Relaxed surfaces of YAl3C3 (Pnma)

Miller indices refer to the conventional cell with roughly a = 17.3 Å, b = 3.4 Å, c = 5.9 Å. A slab's termination, or an adsorbate's site, needn't be the most stable one. Unless it was free, the lattice is the bulk crystal's, which may come from another functional.

A (001) slab (24 Al, 24 C and 8 Y atoms), relaxed in r2SCAN+rVV10:
56
Lattice="3.4169 0 0 0 17.2458 0 0 0 28.256" pbc="T T F"
C 0.854 4.241 7.858
Al 0.854 6.162 7.946
Al 0.854 2.349 8.055
C 2.563 1.449 8.742
C 2.563 6.875 8.698
Al 2.563 4.408 8.768
Y 0.854 8.653 9.603
Y 0.854 17.133 9.648
C 2.563 10.061 10.631
Al 2.563 2.286 10.676
Al 2.563 6.318 10.734
C 2.563 4.294 10.761
Al 2.563 13.451 10.791
C 2.563 15.501 10.78
Al 0.854 10.938 11.418
C 0.854 1.578 11.628
C 0.854 7.081 11.631
C 0.854 12.947 11.563
Al 0.854 4.246 11.716
Al 0.854 14.997 11.828
Y 2.563 8.718 12.61
Y 2.563 0.056 12.664
Al 0.854 6.352 13.559
C 0.854 10.355 13.631
Al 0.854 12.595 13.585
Al 0.854 2.338 13.691
C 0.854 4.328 13.697
C 0.854 15.72 13.685
C 2.563 1.526 14.571
C 2.563 6.891 14.625
C 2.563 12.917 14.559
Al 2.563 14.908 14.565
Al 2.563 4.651 14.671
Al 2.563 10.894 14.697
Y 0.854 8.528 15.646
Y 0.854 17.189 15.592
Al 2.563 2.248 16.428
Al 2.563 13 16.54
C 2.563 10.164 16.625
C 2.563 15.668 16.628
C 2.563 4.299 16.693
Al 2.563 6.307 16.838
C 0.854 1.744 17.476
Al 0.854 3.795 17.465
Al 0.854 10.928 17.522
C 0.854 12.952 17.494
C 0.854 7.185 17.625
Al 0.854 14.96 17.58
Y 2.563 0.112 18.608
Y 2.563 8.592 18.653
Al 0.854 12.837 19.488
C 0.854 15.797 19.514
C 0.854 10.371 19.558
Al 2.563 14.897 20.201
Al 2.563 11.084 20.31
C 2.563 13.005 20.398

A (100) slab (12 Al, 12 C and 4 Y atoms), relaxed in r2SCAN+rVV10 with the first 12 atoms held:
28
Lattice="3.4169 0 0 0 5.9204 0 0 0 30.7827" pbc="T T F"
Al 2.563 2.55 12.303
Al 0.854 5.363 12.287
Al 2.563 0.506 14.066
C 2.563 2.478 14.289
C 0.854 5.438 14.287
Al 0.854 3.466 14.51
Al 2.563 2.403 16.289
Al 0.854 5.51 16.273
C 0.854 3.454 16.893
C 2.563 0.506 17.077
Y 2.563 4.444 18.55
Y 0.854 1.476 18.649
Al 2.563 0.505 7.729
Al 0.854 3.454 7.718
C 2.563 2.474 8.172
C 0.854 5.432 8.154
Y 0.854 1.48 10.041
Y 2.563 4.451 9.989
C 0.854 3.463 11.48
C 2.563 0.495 11.642
C 2.563 2.474 20.136
C 0.854 5.418 20.101
Al 2.563 0.47 20.947
Al 0.854 3.472 20.944
C 2.563 0.487 22.939
C 0.854 3.456 22.938
Al 2.563 2.462 23.076
Al 0.854 5.427 23.107

A (111) slab (48 Al, 48 C and 16 Y atoms), relaxed in r2SCAN+rVV10:
112
Lattice="6.8357 0 0 1.708 17.4979 0 0 0 27.2339" pbc="T T F"
Y 7.667 8.772 7.893
Al 2.619 1.887 7.967
Al 5.89 1.897 7.967
C 2.553 3.796 8.129
C 5.959 3.799 8.126
C 4.256 0.886 8.512
C 0.84 1.09 8.566
Al 2.508 5.648 8.567
Al 5.995 5.654 8.576
Al 0.837 3.442 8.976
Al 4.257 3.84 9.093
C 2.449 9.594 9.108
C 6.088 9.919 9.201
Y 4.28 16.643 9.172
Y 7.665 16.71 9.183
C 0.824 6.564 9.258
C 4.26 6.14 9.479
Al 6.045 11.861 9.604
Al 2.58 12.844 9.743
Al 4.151 10.186 9.872
C 2.573 14.867 9.969
C 5.99 15.209 10.042
Al 1.02 10.252 10.315
C 4.296 12.201 10.371
C 7.723 12.248 10.473
Al 0.889 1.333 10.639
Al 4.208 1.353 10.597
Y 2.608 7.759 10.619
Y 5.941 7.891 10.637
Al 7.549 14.212 10.786
Al 4.45 14.165 10.854
C 0.837 3.33 10.977
C 4.256 3.295 11.018
Al 0.78 5.29 11.281
Al 4.317 5.277 11.346
C 2.536 0.403 11.4
C 5.984 0.545 11.434
Al 5.973 2.979 11.911
C 4.273 9.293 11.923
Al 2.539 3.356 11.977
C 7.707 9.063 11.994
Y 2.566 16.166 12.135
Y 5.973 16.338 12.186
C 2.538 5.735 12.339
Al 4.289 11.528 12.291
C 5.977 5.915 12.36
Al 7.712 12.163 12.492
C 7.693 14.362 12.875
C 4.294 14.597 12.909
Al 2.514 9.691 13.009
Al 6.067 9.699 13.075
C 2.599 11.673 13.34
C 5.982 11.677 13.341
Al 6.069 0.841 13.533
Al 2.444 0.877 13.468
Y 0.854 7.202 13.586
Y 4.278 7.293 13.647
Al 5.898 13.654 13.701
Al 2.688 13.618 13.766
C 2.532 2.822 13.894
C 5.985 2.818 13.893
Al 2.618 4.804 14.225
Al 5.901 4.796 14.159
C 2.546 17.396 14.325
C 4.274 0.132 14.359
Al 4.255 2.332 14.742
Al 0.843 2.967 14.943
C 5.99 8.58 14.874
C 2.593 8.76 14.895
Y 7.702 15.655 15.047
Y 4.273 15.827 15.099
C 4.26 5.432 15.239
C 0.858 5.202 15.311
Al 2.593 11.138 15.257
Al 5.994 11.516 15.323
C 5.983 13.95 15.8
C 2.595 14.092 15.834
Al 7.65 9.218 15.888
Al 4.351 9.204 15.953
C 7.711 11.2 16.216
C 4.295 11.164 16.257
Al 0.682 0.329 16.38
Al 4.418 0.283 16.448
Y 6.026 6.603 16.597
Y 2.524 6.735 16.615
Al 7.759 13.142 16.637
Al 4.242 13.162 16.595
C 4.244 2.246 16.761
C 0.835 2.294 16.863
Al 4.112 4.243 16.919
C 7.685 16.783 17.192
C 4.267 17.126 17.265
Al 0.98 4.309 17.362
Al 2.551 1.651 17.491
Al 5.923 2.634 17.63
C 0.871 8.355 17.755
C 5.879 4.576 18.032
C 4.307 7.931 17.976
C 2.682 4.901 18.126
Al 7.71 10.654 18.141
Y 2.559 15.35 18.061
Y 6.011 15.282 18.051
Al 4.295 11.053 18.258
Al 2.624 8.846 18.666
Al 5.972 8.841 18.658
C 4.291 13.405 18.668
C 7.711 13.609 18.722
C 2.579 10.699 19.105
C 6.008 10.695 19.108
Y 4.3 5.722 19.341
Al 2.512 12.608 19.267
Al 6.077 12.598 19.267

A (102) slab (48 Al, 48 C and 16 Y atoms), relaxed in r2SCAN+rVV10:
112
Lattice="3.4169 0 0 0 34.9961 0 0 0 27.2874" pbc="T T F"
Al 2.563 7.744 8.001
Y 2.563 18.626 7.957
Al 0.854 25.023 7.976
C 2.563 5.85 8.1
C 0.854 23.118 8.24
Al 2.563 3.972 8.48
C 0.854 8.733 8.55
C 2.563 25.782 8.631
Al 0.854 21.307 8.731
Al 0.854 5.835 9.031
C 0.854 17.503 9.05
Al 2.563 23.489 9.115
Y 2.563 10.394 9.208
Y 0.854 27.726 9.22
C 2.563 34.54 9.348
C 0.854 3.398 9.354
C 2.563 20.492 9.526
Al 2.563 32.586 9.571
Al 0.854 14.181 9.751
C 2.563 29.235 9.975
C 0.854 12.191 10.072
Al 2.563 16.758 10.085
Al 0.854 34.315 10.203
Y 2.563 1.684 10.35
C 2.563 14.813 10.434
C 0.854 32.206 10.389
Al 0.854 8.213 10.614
Al 0.854 30.255 10.606
Al 2.563 25.626 10.76
Y 0.854 19.177 10.882
C 0.854 6.26 10.982
Al 2.563 12.837 11.026
C 2.563 23.628 11.106
Al 0.854 4.246 11.232
C 2.563 9.132 11.4
Al 2.563 21.665 11.404
C 0.854 26.523 11.476
C 0.854 0.477 11.886
Al 2.563 6.265 11.937
C 2.563 17.667 12.021
Al 0.854 23.705 12.095
Y 0.854 10.73 12.206
Y 2.563 28.307 12.162
C 2.563 3.776 12.31
Al 2.563 15.372 12.417
Al 0.854 32.298 12.385
C 0.854 21.151 12.469
C 0.854 30.1 12.864
Al 2.563 34.78 12.851
C 2.563 12.471 12.982
Al 0.854 17.293 13.157
C 2.563 32.82 13.278
Y 0.854 2.232 13.439
C 0.854 15.309 13.406
Al 2.563 8.637 13.512
Al 0.854 26.152 13.496
Al 0.854 13.368 13.776
Y 2.563 19.773 13.848
Al 2.563 30.849 13.791
C 2.563 6.696 13.882
C 0.854 24.181 14.009
Al 2.563 4.712 14.13
C 0.854 9.534 14.305
Al 0.854 22.221 14.436
C 2.563 26.901 14.424
C 2.563 0.854 14.819
Al 0.854 6.633 14.871
Al 2.563 24.703 14.902
C 0.854 18.229 14.978
Y 2.563 11.275 15.081
Y 0.854 28.694 15.126
Al 2.563 33.296 15.192
C 0.854 4.338 15.267
Al 0.854 15.74 15.35
C 2.563 21.528 15.401
C 2.563 30.478 15.812
Al 0.854 0.34 15.883
C 0.854 12.873 15.887
Al 2.563 17.759 16.056
C 0.854 33.373 16.181
Al 0.854 9.169 16.261
C 2.563 15.745 16.305
Y 2.563 2.829 16.406
Al 0.854 31.375 16.527
Al 2.563 13.793 16.673
Al 2.563 26.746 16.682
C 0.854 7.192 16.854
Y 0.854 20.321 16.937
C 2.563 24.795 16.899
Al 2.563 22.686 17.084
Al 0.854 5.247 17.202
C 2.563 9.814 17.215
C 0.854 27.766 17.312
Al 2.563 7.824 17.536
Al 0.854 24.415 17.717
C 0.854 1.513 17.762
C 2.563 18.607 17.934
C 0.854 22.462 17.939
Y 0.854 11.611 18.079
Y 2.563 29.276 18.067
C 2.563 4.503 18.237
Al 0.854 33.513 18.172
Al 2.563 16.17 18.256
Al 2.563 0.698 18.556
C 2.563 13.272 18.738
C 0.854 31.219 18.656
Al 0.854 18.034 18.808
C 2.563 33.883 19.048
C 0.854 16.156 19.188
Y 0.854 3.379 19.33
Al 0.854 14.261 19.286
Al 2.563 31.979 19.312
